Relaxed surfaces of Hf3TiC4 (Pm-3m)

Miller indices refer to the conventional cell with roughly a = 4.6 Å. A slab's termination, or an adsorbate's site, needn't be the most stable one. Unless it was free, the lattice is the bulk crystal's, which may come from another functional.

A (100) slab (8 C, 6 Hf and 2 Ti atoms), relaxed in RPBE with the first 8 atoms held:
16
Lattice="4.6125 0 0 0 4.6125 0 0 0 21.9187" pbc="T T F"
C 2.306 0 6.238
C 0 2.306 6.238
Hf 2.306 2.306 6.282
Ti 0 0 6.421
C 0 0 8.556
Hf 2.306 0 8.556
Hf 0 2.306 8.556
C 2.306 2.306 8.556
Ti 0 0 10.845
Hf 2.306 2.306 10.83
C 2.306 0 10.859
C 0 2.306 10.859
C 0 0 13.096
Hf 2.306 0 13.074
Hf 0 2.306 13.074
C 2.306 2.306 13.22

A (100) slab with N added as an adsorbate (16 C, 12 Hf, 1 N and 4 Ti atoms), relaxed in RPBE with the first 16 atoms held:
33
Lattice="4.6125 4.6125 0 -4.6125 4.6125 0 0 0 21.9187" pbc="T T F"
C -2.306 2.306 6.187
C 2.306 2.306 6.187
C 0 0 6.31
Hf 0 2.306 6.332
Hf -2.306 4.612 6.332
C 0 4.612 6.31
Hf 2.306 4.612 6.332
Hf 0 6.919 6.332
Ti 0 0 8.556
Hf -2.306 2.306 8.556
C 0 2.306 8.556
Hf 2.306 2.306 8.556
C -2.306 4.612 8.556
Ti 0 4.612 8.556
C 2.306 4.612 8.556
C 0 6.919 8.556
Hf 0 2.32 10.807
Hf -2.303 4.611 10.828
Hf 2.305 4.615 10.845
Hf 0.002 6.905 10.825
C 2.303 2.307 10.881
C -4.608 4.611 10.866
C -0.004 4.615 10.857
C 2.302 6.918 10.886
Ti -0.014 0.092 12.961
Ti -0.072 4.543 13.04
Hf -2.223 2.303 13.145
Hf 2.244 2.3 13.114
C 0.023 2.317 13.178
C -2.254 4.596 13.17
C 2.471 4.565 13.156
C 0.012 6.976 13.249
N 0.423 6.233 14.229

A (100) slab with N added as an adsorbate (16 C, 12 Hf, 1 N and 4 Ti atoms), relaxed in RPBE with the first 16 atoms held:
33
Lattice="4.6125 4.6125 0 -4.6125 4.6125 0 0 0 21.9187" pbc="T T F"
C 0 2.306 6.238
C -2.306 4.612 6.238
C 2.306 4.612 6.238
C 0 6.919 6.238
Hf -2.306 2.306 6.282
Hf 2.306 2.306 6.282
Ti 0 0 6.421
Ti 0 4.612 6.421
C 0 0 8.556
C -2.306 2.306 8.556
Hf 0 2.306 8.556
C 2.306 2.306 8.556
Hf -2.306 4.612 8.556
C 0 4.612 8.556
Hf 2.306 4.612 8.556
Hf 0 6.919 8.556
Ti 0 0 10.846
Hf -2.306 2.307 10.833
Hf 2.306 2.306 10.833
Ti 0 4.613 10.839
C 0 2.332 10.864
C -2.281 4.613 10.864
C 2.281 4.613 10.864
C 0 6.894 10.864
C 0 0.001 12.858
Hf 0 2.341 13.099
Hf -2.273 4.613 13.1
C 0 4.613 13.135
Hf 2.272 4.613 13.099
Hf 0 6.885 13.099
C -2.306 2.307 13.183
C 2.306 2.307 13.183
N 0 0.001 14.176

A (100) slab with N added as an adsorbate (16 C, 12 Hf, 1 N and 4 Ti atoms), relaxed in RPBE with the first 16 atoms held:
33
Lattice="4.6125 4.6125 0 -4.6125 4.6125 0 0 0 21.9187" pbc="T T F"
C -2.306 2.306 6.187
C 2.306 2.306 6.187
C 0 0 6.31
Hf 0 2.306 6.332
Hf -2.306 4.612 6.332
C 0 4.612 6.31
Hf 2.306 4.612 6.332
Hf 0 6.919 6.332
Ti 0 0 8.556
Hf -2.306 2.306 8.556
C 0 2.306 8.556
Hf 2.306 2.306 8.556
C -2.306 4.612 8.556
Ti 0 4.612 8.556
C 2.306 4.612 8.556
C 0 6.919 8.556
Hf 0 2.32 10.759
Hf -2.314 4.609 10.841
C 0 4.61 10.838
Hf 2.314 4.609 10.841
Hf 0 6.907 10.805
C 0 0.012 10.9
C -2.297 2.303 10.897
C 2.297 2.303 10.897
Ti 0 4.7 12.981
Ti 0 9.051 13.032
Hf -2.242 6.902 13.131
Hf 2.242 6.902 13.131
C -2.277 4.6 13.159
C 2.277 4.6 13.159
C 0 6.939 13.193
C 0 2.692 13.633
N 0 1.575 14.207

A (100) slab (16 C, 12 Hf and 4 Ti atoms), relaxed in RPBE with the first 16 atoms held:
32
Lattice="4.6125 4.6125 0 -4.6125 4.6125 0 0 0 21.9187" pbc="T T F"
C -2.306 2.306 6.187
C 2.306 2.306 6.187
C 0 0 6.31
Hf 0 2.306 6.332
Hf -2.306 4.612 6.332
C 0 4.612 6.31
Hf 2.306 4.612 6.332
Hf 0 6.919 6.332
Ti 0 0 8.556
Hf -2.306 2.306 8.556
C 0 2.306 8.556
Hf 2.306 2.306 8.556
C -2.306 4.612 8.556
Ti 0 4.612 8.556
C 2.306 4.612 8.556
C 0 6.919 8.556
Hf 0 2.306 10.836
Hf -2.306 4.613 10.836
Hf 2.306 4.613 10.836
Hf 0 6.919 10.836
C 0 0 10.861
C -2.306 2.306 10.866
C 2.306 2.306 10.866
C 0 4.613 10.862
Ti 0 4.612 12.985
Ti 0 9.224 12.985
Hf -2.306 2.306 13.122
Hf 2.306 2.306 13.122
C 0 2.308 13.168
C -2.306 4.613 13.167
C 2.306 4.613 13.167
C 0 6.921 13.167
